Relaxed structures from a DFT study of HF adsorbed on β-Si3N4(0001) with 6.0 Si-H and 6.0 NH per nm²

They can include metastable forms and reference structures, such as a clean host or a free molecule. Learned potentials proposed many of the starting structures, and made any amorphous part.

A slab (FH37N60Si45), relaxed in r2SCAN+rVV10 with the first 60 atoms held:
143
Lattice="13.1581 0 0 -6.5791 11.3953 0 0 0 25" pbc="T T F"
H 10.907 0.976 5
H 6.859 1.361 5
H 1.971 1.461 5
H 4.328 4.775 5
H 0.28 5.159 5
H 8.55 5.26 5
H -2.251 8.573 5
H 6.859 8.957 5
H 1.971 9.058 5
H 4.546 1.866 5.36
H -0.657 2.727 5.36
H 9.268 3.005 5.359
H -2.033 5.664 5.36
H 5.922 6.525 5.36
H 2.689 6.803 5.359
H 4.546 9.463 5.36
H -0.657 10.323 5.36
H -3.89 10.602 5.359
N 8.772 0 6.197
Si 10.487 0.212 6.197
Si 7.731 1.379 6.197
Si 1.52 2.207 6.197
N -0.203 2.392 6.197
N 4.609 2.426 6.197
N 8.752 2.779 6.197
N 2.193 3.798 6.197
Si 3.908 4.011 6.197
Si 1.152 5.177 6.197
Si 8.099 6.006 6.197
N -1.97 6.225 6.197
N 6.376 6.191 6.197
N 2.173 6.577 6.197
N -4.386 7.597 6.197
Si -2.672 7.809 6.197
Si 7.731 8.975 6.197
Si 1.52 9.804 6.197
N -0.203 9.989 6.197
N 4.609 10.023 6.197
N -4.406 10.375 6.197
N 4.386 0 7.649
N 10.985 1.02 7.649
N 1.97 1.372 7.649
N 6.782 1.406 7.649
Si 5.059 1.591 7.649
Si -1.152 2.42 7.649
Si 9.251 3.586 7.649
N -2.193 3.799 7.649
N 4.406 4.818 7.649
N 0.203 5.205 7.649
N 8.549 5.171 7.649
Si -1.52 5.389 7.649
Si 5.427 6.218 7.649
Si 2.672 7.384 7.649
N 4.386 7.597 7.649
N -2.173 8.617 7.649
N 1.97 8.969 7.649
N 6.782 9.003 7.649
Si 5.059 9.188 7.649
Si -1.152 10.017 7.649
Si -3.908 11.183 7.649
N 8.772 0 9.11
Si 10.488 0.202 9.095
Si 7.739 1.385 9.094
Si 1.508 2.211 9.093
N -0.218 2.393 9.104
N 4.616 2.413 9.104
N 8.76 2.791 9.103
N 2.193 3.798 9.123
Si 3.91 3.999 9.093
Si 1.16 5.185 9.093
Si 8.089 6.01 9.095
N -1.961 6.212 9.104
N 6.36 6.189 9.104
N 2.181 6.589 9.104
N -4.386 7.597 9.109
Si -2.67 7.799 9.095
Si 7.739 8.982 9.095
Si 1.509 9.808 9.094
N -0.218 9.989 9.104
N 4.616 10.01 9.104
N -4.4 10.389 9.104
N 10.963 1.022 10.533
N 1.987 1.394 10.532
N 6.792 1.387 10.533
N 4.379 4.823 10.531
N 0.213 5.179 10.532
N 8.563 5.189 10.533
N -2.196 8.619 10.533
N 1.982 8.987 10.533
N 6.792 8.982 10.533
Si 5.078 1.588 10.568
Si -1.163 2.405 10.568
Si 9.241 3.601 10.569
Si -1.505 5.388 10.569
Si 5.419 6.207 10.569
Si 2.664 7.402 10.568
Si 5.077 9.189 10.569
Si -1.16 10.001 10.569
Si -3.914 11.196 10.569
N 4.387 -0.001 10.681
N -2.194 3.798 10.68
N 4.386 7.598 10.68
N -0.144 2.366 11.95
N 4.601 2.491 11.95
N 2.121 6.538 11.95
Si 10.475 0.254 12.009
Si 7.7 1.348 12.009
Si 1.556 2.18 12.007
N 8.697 2.742 11.952
Si 3.914 4.056 12.007
Si 1.11 5.159 12.008
Si 8.141 5.995 12.008
N 6.434 6.159 11.952
N -1.972 6.291 11.952
Si -2.683 7.851 12.008
Si 7.7 8.944 12.008
Si 1.562 9.793 12.008
N -0.144 9.959 11.952
N 4.605 10.089 11.952
N -4.462 10.34 11.952
N 8.772 0 12.155
N 2.193 3.798 12.22
N -4.386 7.597 12.154
H 4.568 1.947 12.803
H -0.6 2.659 12.804
H 9.189 2.987 12.801
H -2.011 5.741 12.801
H 5.977 6.464 12.801
H 2.605 6.785 12.804
H 4.571 9.54 12.801
H -0.603 10.264 12.801
H -3.968 10.582 12.801
H 10.946 1.041 13.169
H 2.005 1.385 13.167
H 6.783 1.363 13.169
H 4.377 4.842 13.167
H 0.198 5.168 13.169
H 8.586 5.195 13.169
H -2.213 8.637 13.169
H 2.007 8.992 13.169
H 6.785 8.959 13.169
H 2.212 3.79 13.982
F 2.234 3.782 14.935

A slab (FH37N60Si45), relaxed in r2SCAN+rVV10 with the first 60 atoms held:
143
Lattice="13.1581 0 0 -6.5791 11.3953 0 0 0 25" pbc="T T F"
H 10.907 0.976 5
H 6.859 1.361 5
H 1.971 1.461 5
H 4.328 4.775 5
H 0.28 5.159 5
H 8.55 5.26 5
H -2.251 8.573 5
H 6.859 8.957 5
H 1.971 9.058 5
H 4.546 1.866 5.36
H -0.657 2.727 5.36
H 9.268 3.005 5.359
H -2.033 5.664 5.36
H 5.922 6.525 5.36
H 2.689 6.803 5.359
H 4.546 9.463 5.36
H -0.657 10.323 5.36
H -3.89 10.602 5.359
N 8.772 0 6.197
Si 10.487 0.212 6.197
Si 7.731 1.379 6.197
Si 1.52 2.207 6.197
N -0.203 2.392 6.197
N 4.609 2.426 6.197
N 8.752 2.779 6.197
N 2.193 3.798 6.197
Si 3.908 4.011 6.197
Si 1.152 5.177 6.197
Si 8.099 6.006 6.197
N -1.97 6.225 6.197
N 6.376 6.191 6.197
N 2.173 6.577 6.197
N -4.386 7.597 6.197
Si -2.672 7.809 6.197
Si 7.731 8.975 6.197
Si 1.52 9.804 6.197
N -0.203 9.989 6.197
N 4.609 10.023 6.197
N -4.406 10.375 6.197
N 4.386 0 7.649
N 10.985 1.02 7.649
N 1.97 1.372 7.649
N 6.782 1.406 7.649
Si 5.059 1.591 7.649
Si -1.152 2.42 7.649
Si 9.251 3.586 7.649
N -2.193 3.799 7.649
N 4.406 4.818 7.649
N 0.203 5.205 7.649
N 8.549 5.171 7.649
Si -1.52 5.389 7.649
Si 5.427 6.218 7.649
Si 2.672 7.384 7.649
N 4.386 7.597 7.649
N -2.173 8.617 7.649
N 1.97 8.969 7.649
N 6.782 9.003 7.649
Si 5.059 9.188 7.649
Si -1.152 10.017 7.649
Si -3.908 11.183 7.649
N 8.774 0 9.114
Si 10.489 0.202 9.092
Si 7.738 1.385 9.094
Si 1.508 2.211 9.095
N -0.219 2.39 9.101
N 4.615 2.412 9.104
N 8.761 2.789 9.104
N 2.192 3.798 9.112
Si 3.908 3.999 9.094
Si 1.16 5.185 9.095
Si 8.089 6.01 9.095
N -1.962 6.213 9.102
N 6.361 6.191 9.103
N 2.182 6.59 9.104
N -4.386 7.597 9.11
Si -2.669 7.798 9.095
Si 7.741 8.982 9.094
Si 1.508 9.808 9.094
N -0.219 9.99 9.105
N 4.617 10.011 9.104
N -4.398 10.388 9.104
N 10.97 1.021 10.536
N 1.97 1.387 10.537
N 6.791 1.381 10.533
N 4.383 4.819 10.533
N 0.214 5.192 10.534
N 8.562 5.19 10.533
N -2.193 8.614 10.537
N 1.982 8.989 10.534
N 6.793 8.984 10.533
Si 5.075 1.589 10.568
Si -1.157 2.414 10.568
Si 9.244 3.604 10.567
Si -1.503 5.391 10.568
Si 5.418 6.202 10.568
Si 2.664 7.401 10.567
Si 5.08 9.183 10.564
Si -1.165 10.001 10.569
Si -3.92 11.198 10.57
N 4.383 -0.001 10.682
N -2.192 3.801 10.668
N 4.386 7.597 10.68
Si 10.464 0.236 11.984
Si 7.699 1.358 12.008
Si 1.555 2.202 12.008
N -0.152 2.39 11.96
N 4.603 2.49 11.951
N 8.701 2.745 11.951
Si 3.894 4.051 12.007
Si 1.123 5.154 12.009
Si 8.139 5.995 12.008
N 6.433 6.163 11.951
N -1.981 6.279 11.957
N 2.122 6.546 11.954
Si -2.681 7.843 12.011
Si 7.702 8.943 12.009
Si 1.555 9.792 12.008
N -0.148 9.962 11.954
N 4.603 10.082 11.951
N -4.462 10.338 11.954
N 8.769 0.003 12.159
N 2.191 3.802 12.158
N -4.386 7.596 12.159
H -0.552 2.911 12.733
H 4.543 1.933 12.794
H 9.09 3.094 12.818
H -2.059 5.705 12.788
H 5.975 6.469 12.799
H 2.63 6.777 12.797
H 4.531 9.521 12.789
H -0.607 10.268 12.801
H -3.957 10.573 12.798
H 10.965 0.98 13.18
H 2.008 1.398 13.165
H 6.791 1.374 13.175
H 4.368 4.838 13.168
H 0.206 5.166 13.169
H 8.58 5.194 13.171
H -2.212 8.633 13.171
H 2.005 8.998 13.172
H 6.782 8.957 13.168
H 10.885 2.304 13.799
F 10.883 3.193 14.118
